Relaxed surfaces of CrVMoO7 (P-1)

Miller indices refer to the conventional cell with roughly a = 5.5 Å, b = 6.6 Å, c = 7.9 Å, alpha = 83.8°, beta = 89.9°, gamma = 78.0°. A slab's termination, or an adsorbate's site, needn't be the most stable one. Unless it was free, the lattice is the bulk crystal's, which may come from another functional.

A (100) slab with H added as an adsorbate (8 Cr, 1 H, 8 Mo, 56 O and 8 V atoms, net moment 1 μB), relaxed in r2SCAN+U with the first 24 atoms held:
81
Lattice="6.6083 0 0 1.6854 15.6426 0 0 0 24.7496" pbc="T T F"
O 0.655 5.104 6.136
O 1.498 12.929 6.138
O 5.344 0.365 6.333
O 6.192 8.186 6.331
O 1.607 0.394 6.593
O 2.454 8.217 6.593
Cr 4.353 8.09 6.849
Cr 3.505 0.266 6.851
V 0.091 0.831 7.277
V 0.938 8.653 7.276
O 6.663 2.619 7.479
O 7.509 10.441 7.477
Mo 0.941 4.268 7.575
Mo 1.785 12.092 7.576
O 2.669 4.026 7.704
O 3.512 11.853 7.706
O 4.455 6.633 7.937
O 5.294 14.45 7.937
O 3.7 1.664 7.989
O 4.551 9.493 7.98
O 6.536 0.177 8.794
O 7.381 7.999 8.794
O 7.035 5.307 8.935
O 7.876 13.127 8.938
Mo 3.525 2.733 9.43
Mo 4.397 10.536 9.447
V 4.237 6.096 9.537
V 5.068 13.931 9.54
O 4.458 4.352 9.574
O 5.268 12.187 9.64
O 1.922 2.734 9.991
O 2.73 6.532 10.039
O 2.806 10.528 10.047
O 3.564 14.383 10.042
Cr 0.779 6.678 10.236
Cr 1.611 14.526 10.217
O 4.403 1.794 10.626
O 5.416 6.871 10.577
O 5.31 9.607 10.617
O 6.245 14.709 10.575
O 0.932 5.311 11.62
O 1.758 13.21 11.636
O 6.514 0.276 11.655
O 7.373 8.035 11.7
Cr 4.542 0.455 12.022
Cr 5.442 8.232 12.023
O 2.59 0.596 12.222
O 3.546 8.415 12.23
O 3.418 4.354 12.251
O 4.207 12.034 12.517
V 1.076 1.029 12.718
O 0.866 2.762 12.717
V 2.004 8.792 12.711
Mo 1.82 4.397 12.828
Mo 2.541 12.218 12.843
O 1.713 10.625 12.858
O 4.898 1.805 13.333
O 5.461 6.914 13.434
O 5.762 9.638 13.377
O 6.21 14.748 13.451
O 1.715 5.51 14.224
O 0.82 0.421 14.296
O 2.387 13.093 14.428
O 1.926 8.506 14.485
O 2.671 3.109 14.566
Mo 4.396 2.852 14.698
O 5.304 4.481 14.806
Mo 5.373 10.577 14.797
O 6.009 12.3 14.822
V 5.301 6.283 14.968
H 2.935 9.702 15.023
V 6.009 14.119 14.97
O 3.554 10.492 15.059
Cr 1.897 6.923 15.394
Cr 2.586 14.627 15.399
O 4.492 14.546 15.64
O 3.817 6.776 15.658
O 6.649 6.781 15.89
O 7.348 14.576 15.926
O 4.669 2.002 16.132
O 6.101 9.8 16.092

A (100) slab with H added as an adsorbate (8 Cr, 1 H, 8 Mo, 56 O and 8 V atoms, net moment 1 μB), relaxed in r2SCAN+U with the first 24 atoms held:
81
Lattice="6.6083 0 0 1.6854 15.6426 0 0 0 24.7496" pbc="T T F"
O 0.655 5.104 6.136
O 1.498 12.929 6.138
O 5.344 0.365 6.333
O 6.192 8.186 6.331
O 1.607 0.394 6.593
O 2.454 8.217 6.593
Cr 4.353 8.09 6.849
Cr 3.505 0.266 6.851
V 0.091 0.831 7.277
V 0.938 8.653 7.276
O 6.663 2.619 7.479
O 7.509 10.441 7.477
Mo 0.941 4.268 7.575
Mo 1.785 12.092 7.576
O 2.669 4.026 7.704
O 3.512 11.853 7.706
O 4.455 6.633 7.937
O 5.294 14.45 7.937
O 3.7 1.664 7.989
O 4.551 9.493 7.98
O 6.536 0.177 8.794
O 7.381 7.999 8.794
O 7.035 5.307 8.935
O 7.876 13.127 8.938
Mo 3.536 2.728 9.433
Mo 4.383 10.549 9.433
V 4.231 6.099 9.537
V 5.07 13.929 9.544
O 4.461 4.359 9.574
O 5.285 12.184 9.603
O 1.933 2.73 9.993
O 2.72 6.534 10.042
O 2.784 10.535 10.006
O 3.561 14.369 10.044
Cr 0.769 6.683 10.223
Cr 1.609 14.512 10.231
O 4.418 1.794 10.624
O 5.408 6.885 10.569
O 5.276 9.616 10.621
O 6.246 14.705 10.583
O 0.894 5.337 11.62
O 1.763 13.155 11.626
O 6.521 0.253 11.684
O 7.374 8.063 11.704
Cr 4.549 0.45 12.045
Cr 5.397 8.265 12.028
O 2.598 0.611 12.219
O 3.386 4.406 12.223
O 3.443 8.429 12.193
O 4.241 12.221 12.337
V 1.087 1.044 12.719
O 0.864 2.792 12.67
V 1.944 8.86 12.715
Mo 1.792 4.412 12.808
O 1.735 10.6 12.754
Mo 2.631 12.264 12.856
O 4.884 1.844 13.331
O 5.712 9.596 13.346
O 5.372 6.916 13.437
O 6.22 14.806 13.477
O 1.642 5.52 14.228
O 0.857 0.54 14.322
O 2.454 13.353 14.263
O 1.806 8.408 14.373
O 2.651 3.151 14.544
Mo 4.371 2.865 14.7
O 3.498 10.991 14.734
O 5.28 4.506 14.812
Mo 5.426 10.598 14.817
O 6.035 12.424 14.81
V 5.237 6.292 14.969
H 2.947 10.238 14.992
V 6.042 14.169 15.012
Cr 1.835 6.883 15.396
Cr 2.639 14.736 15.437
O 3.732 6.759 15.667
O 4.529 14.639 15.706
O 6.598 6.799 15.887
O 7.428 14.614 15.956
O 4.622 2.015 16.135
O 5.749 9.935 16.333

A (100) slab with H added as an adsorbate (8 Cr, 1 H, 8 Mo, 56 O and 8 V atoms, net moment 1 μB), relaxed in r2SCAN+U with the first 24 atoms held:
81
Lattice="6.6083 0 0 1.6854 15.6426 0 0 0 24.7496" pbc="T T F"
O 0.655 5.104 6.136
O 1.498 12.929 6.138
O 5.344 0.365 6.333
O 6.192 8.186 6.331
O 1.607 0.394 6.593
O 2.454 8.217 6.593
Cr 4.353 8.09 6.849
Cr 3.505 0.266 6.851
V 0.091 0.831 7.277
V 0.938 8.653 7.276
O 6.663 2.619 7.479
O 7.509 10.441 7.477
Mo 0.941 4.268 7.575
Mo 1.785 12.092 7.576
O 2.669 4.026 7.704
O 3.512 11.853 7.706
O 4.455 6.633 7.937
O 5.294 14.45 7.937
O 3.7 1.664 7.989
O 4.551 9.493 7.98
O 6.536 0.177 8.794
O 7.381 7.999 8.794
O 7.035 5.307 8.935
O 7.876 13.127 8.938
Mo 4.407 10.553 9.429
Mo 3.542 2.716 9.45
V 4.24 6.096 9.54
V 5.049 13.92 9.527
O 4.461 4.353 9.578
O 5.309 12.18 9.603
O 1.934 2.719 9.99
O 2.73 6.532 10.041
O 2.825 10.586 10.049
O 3.541 14.352 10.037
Cr 0.778 6.681 10.225
Cr 1.592 14.519 10.237
O 4.415 1.784 10.65
O 5.413 6.89 10.575
O 5.304 9.622 10.615
O 6.224 14.687 10.564
O 0.895 5.349 11.616
O 6.465 0.213 11.71
O 7.405 8.072 11.676
O 1.795 13.164 11.662
Cr 4.498 0.394 12.05
Cr 5.431 8.27 12.024
O 2.567 0.599 12.197
O 3.365 4.327 12.213
O 3.474 8.471 12.217
O 4.385 12.518 12.431
O 1.696 10.631 12.639
V 1.053 1.04 12.723
O 0.808 2.805 12.652
V 1.953 8.868 12.719
H 4.989 13.282 12.652
Mo 1.768 4.384 12.796
Mo 2.608 12.223 12.886
O 5.837 9.642 13.322
O 6.031 14.527 13.317
O 4.842 1.689 13.426
O 5.4 6.961 13.446
O 1.631 5.475 14.23
O 0.867 0.599 14.315
O 1.743 8.324 14.313
O 2.204 13.077 14.334
O 3.522 10.845 14.413
O 2.632 3.124 14.542
Mo 4.349 2.847 14.7
O 5.264 4.494 14.712
Mo 5.234 10.593 14.71
O 6.075 12.232 14.948
V 5.239 6.272 14.953
V 5.955 14.051 14.958
Cr 1.828 6.843 15.387
Cr 2.524 14.704 15.443
O 3.725 6.704 15.645
O 4.449 14.459 15.602
O 7.221 14.705 15.846
O 6.595 6.734 15.901
O 5.392 9.677 16.118
O 4.6 2.119 16.199

A (100) slab with H added as an adsorbate (8 Cr, 1 H, 8 Mo, 56 O and 8 V atoms, net moment 1 μB), relaxed in r2SCAN+U with the first 24 atoms held:
81
Lattice="6.6083 0 0 1.6854 15.6426 0 0 0 24.7496" pbc="T T F"
O 0.655 5.104 6.136
O 1.498 12.929 6.138
O 5.344 0.365 6.333
O 6.192 8.186 6.331
O 1.607 0.394 6.593
O 2.454 8.217 6.593
Cr 4.353 8.09 6.849
Cr 3.505 0.266 6.851
V 0.091 0.831 7.277
V 0.938 8.653 7.276
O 6.663 2.619 7.479
O 7.509 10.441 7.477
Mo 0.941 4.268 7.575
Mo 1.785 12.092 7.576
O 2.669 4.026 7.704
O 3.512 11.853 7.706
O 4.455 6.633 7.937
O 5.294 14.45 7.937
O 3.7 1.664 7.989
O 4.551 9.493 7.98
O 6.536 0.177 8.794
O 7.381 7.999 8.794
O 7.035 5.307 8.935
O 7.876 13.127 8.938
Mo 3.539 2.728 9.437
Mo 4.377 10.545 9.436
V 4.235 6.103 9.537
V 5.075 13.918 9.539
O 4.452 4.36 9.598
O 5.289 12.171 9.61
O 1.944 2.74 10.027
O 2.726 6.54 10.04
O 2.777 10.547 10
O 3.572 14.359 10.044
Cr 0.775 6.703 10.211
Cr 1.624 14.502 10.244
O 4.431 1.798 10.623
O 5.411 6.882 10.573
O 5.254 9.602 10.631
O 6.258 14.702 10.564
O 0.895 5.39 11.632
O 6.526 0.262 11.666
O 7.38 8.076 11.663
O 1.769 13.165 11.662
Cr 4.572 0.411 12
Cr 5.41 8.258 12.031
O 2.664 0.582 12.235
O 3.462 8.378 12.228
O 3.404 4.324 12.361
O 4.251 12.27 12.427
V 1.132 1.014 12.71
V 1.95 8.819 12.725
O 1.731 10.546 12.695
O 0.927 2.82 12.803
Mo 1.762 4.428 12.799
Mo 2.61 12.209 12.882
O 5.763 9.608 13.335
O 4.909 1.81 13.355
O 6.289 14.695 13.367
O 5.419 6.889 13.463
O 0.891 0.618 14.332
O 1.71 8.231 14.315
O 1.635 5.309 14.373
O 2.319 13.12 14.378
O 3.526 10.812 14.621
Mo 5.252 10.631 14.719
Mo 4.577 2.73 14.798
O 5.326 4.405 14.846
O 2.895 2.89 14.93
O 6.123 12.292 14.856
V 6.081 14.089 14.905
V 5.252 6.245 14.978
Cr 1.83 6.794 15.408
Cr 2.636 14.711 15.374
O 4.576 14.556 15.496
O 3.733 6.661 15.654
O 6.589 6.712 15.93
O 7.335 14.812 15.881
H 5.343 0.726 16.145
O 5.581 9.771 16.137
O 5.146 1.722 16.206

A (100) slab with H added as an adsorbate (8 Cr, 1 H, 8 Mo, 56 O and 8 V atoms, net moment 1 μB), relaxed in r2SCAN+U with the first 24 atoms held:
81
Lattice="6.6083 0 0 1.6854 15.6426 0 0 0 24.7496" pbc="T T F"
O 0.655 5.104 6.136
O 1.498 12.929 6.138
O 5.344 0.365 6.333
O 6.192 8.186 6.331
O 1.607 0.394 6.593
O 2.454 8.217 6.593
Cr 4.353 8.09 6.849
Cr 3.505 0.266 6.851
V 0.091 0.831 7.277
V 0.938 8.653 7.276
O 6.663 2.619 7.479
O 7.509 10.441 7.477
Mo 0.941 4.268 7.575
Mo 1.785 12.092 7.576
O 2.669 4.026 7.704
O 3.512 11.853 7.706
O 4.455 6.633 7.937
O 5.294 14.45 7.937
O 3.7 1.664 7.989
O 4.551 9.493 7.98
O 6.536 0.177 8.794
O 7.381 7.999 8.794
O 7.035 5.307 8.935
O 7.876 13.127 8.938
Mo 3.522 2.726 9.437
Mo 4.374 10.561 9.418
V 4.229 6.103 9.539
V 5.067 13.93 9.54
O 4.43 4.357 9.632
O 5.29 12.19 9.588
O 1.922 2.734 10.001
O 2.727 6.545 10.049
O 2.773 10.547 9.984
O 3.558 14.372 10.035
Cr 0.779 6.687 10.242
Cr 1.608 14.523 10.225
O 4.392 1.787 10.636
O 5.413 6.893 10.555
O 5.268 9.632 10.608
O 6.245 14.705 10.579
O 6.509 0.271 11.671
O 0.906 5.363 11.684
O 7.375 8.094 11.661
O 1.766 13.228 11.658
Cr 4.538 0.435 12.036
Cr 5.414 8.274 11.98
O 2.59 0.561 12.223
O 3.485 8.424 12.233
O 4.259 12.248 12.294
O 3.363 4.524 12.572
O 1.743 10.667 12.627
V 1.084 1.015 12.724
O 0.868 2.751 12.697
V 1.961 8.9 12.689
Mo 2.643 12.261 12.822
Mo 1.699 4.421 12.941
O 4.835 1.815 13.337
O 5.46 6.851 13.327
O 5.76 9.647 13.298
O 6.241 14.74 13.468
O 0.841 0.464 14.318
O 1.719 8.534 14.304
O 2.453 13.224 14.339
O 1.299 5.305 14.44
O 3.571 10.868 14.602
Mo 4.34 2.813 14.734
O 2.615 3.014 14.694
Mo 5.281 10.622 14.7
V 5.21 6.242 14.834
O 6.122 12.283 14.836
O 5.244 4.478 14.876
V 6.072 14.091 14.988
Cr 1.79 6.953 15.338
O 3.707 6.716 15.36
Cr 2.651 14.665 15.42
O 4.556 14.536 15.662
O 6.454 7.104 15.919
O 7.414 14.57 15.938
O 4.706 1.951 16.138
H 6.168 8.04 16.111
O 5.612 9.663 16.091

A (100) slab (8 Cr, 8 Mo, 56 O and 8 V atoms), relaxed in r2SCAN+U with the first 24 atoms held:
80
Lattice="6.6083 0 0 1.6854 15.6426 0 0 0 24.7496" pbc="T T F"
O 0.655 5.104 6.136
O 1.498 12.929 6.138
O 5.344 0.365 6.333
O 6.192 8.186 6.331
O 1.607 0.394 6.593
O 2.454 8.217 6.593
Cr 4.353 8.09 6.849
Cr 3.505 0.266 6.851
V 0.091 0.831 7.277
V 0.938 8.653 7.276
O 6.663 2.619 7.479
O 7.509 10.441 7.477
Mo 0.941 4.268 7.575
Mo 1.785 12.092 7.576
O 2.669 4.026 7.704
O 3.512 11.853 7.706
O 4.455 6.633 7.937
O 5.294 14.45 7.937
O 3.7 1.664 7.989
O 4.551 9.493 7.98
O 6.536 0.177 8.794
O 7.381 7.999 8.794
O 7.035 5.307 8.935
O 7.876 13.127 8.938
Mo 3.537 2.735 9.428
Mo 4.381 10.553 9.427
V 4.23 6.106 9.54
V 5.074 13.925 9.542
O 4.455 4.365 9.582
O 5.3 12.183 9.585
O 1.937 2.732 9.998
O 2.719 6.54 10.042
O 2.779 10.55 9.992
O 3.563 14.356 10.043
Cr 0.769 6.689 10.23
Cr 1.612 14.508 10.231
O 4.429 1.803 10.616
O 5.406 6.888 10.578
O 5.265 9.618 10.62
O 6.249 14.711 10.578
O 0.904 5.352 11.643
O 1.746 13.169 11.643
O 6.537 0.257 11.674
O 7.372 8.081 11.674
Cr 4.566 0.462 12.024
Cr 5.4 8.275 12.028
O 2.615 0.613 12.211
O 3.449 8.425 12.215
O 3.394 4.426 12.264
O 4.235 12.235 12.258
V 1.102 1.042 12.712
O 0.876 2.783 12.664
V 1.939 8.86 12.713
O 1.717 10.604 12.678
Mo 1.792 4.413 12.828
Mo 2.637 12.234 12.83
O 4.916 1.843 13.315
O 5.745 9.651 13.326
O 5.398 6.955 13.456
O 6.247 14.797 13.46
O 0.884 0.516 14.317
O 1.619 5.464 14.281
O 1.713 8.329 14.315
O 2.475 13.297 14.277
O 2.66 3.102 14.54
O 3.516 10.941 14.557
Mo 4.386 2.865 14.682
Mo 5.243 10.704 14.681
O 5.267 4.517 14.79
O 6.13 12.353 14.763
V 5.229 6.307 14.976
V 6.089 14.14 14.977
Cr 1.813 6.874 15.404
Cr 2.674 14.702 15.404
O 3.714 6.749 15.657
O 4.572 14.572 15.663
O 6.583 6.778 15.921
O 7.443 14.609 15.922
O 4.662 2.015 16.116
O 5.54 9.883 16.126
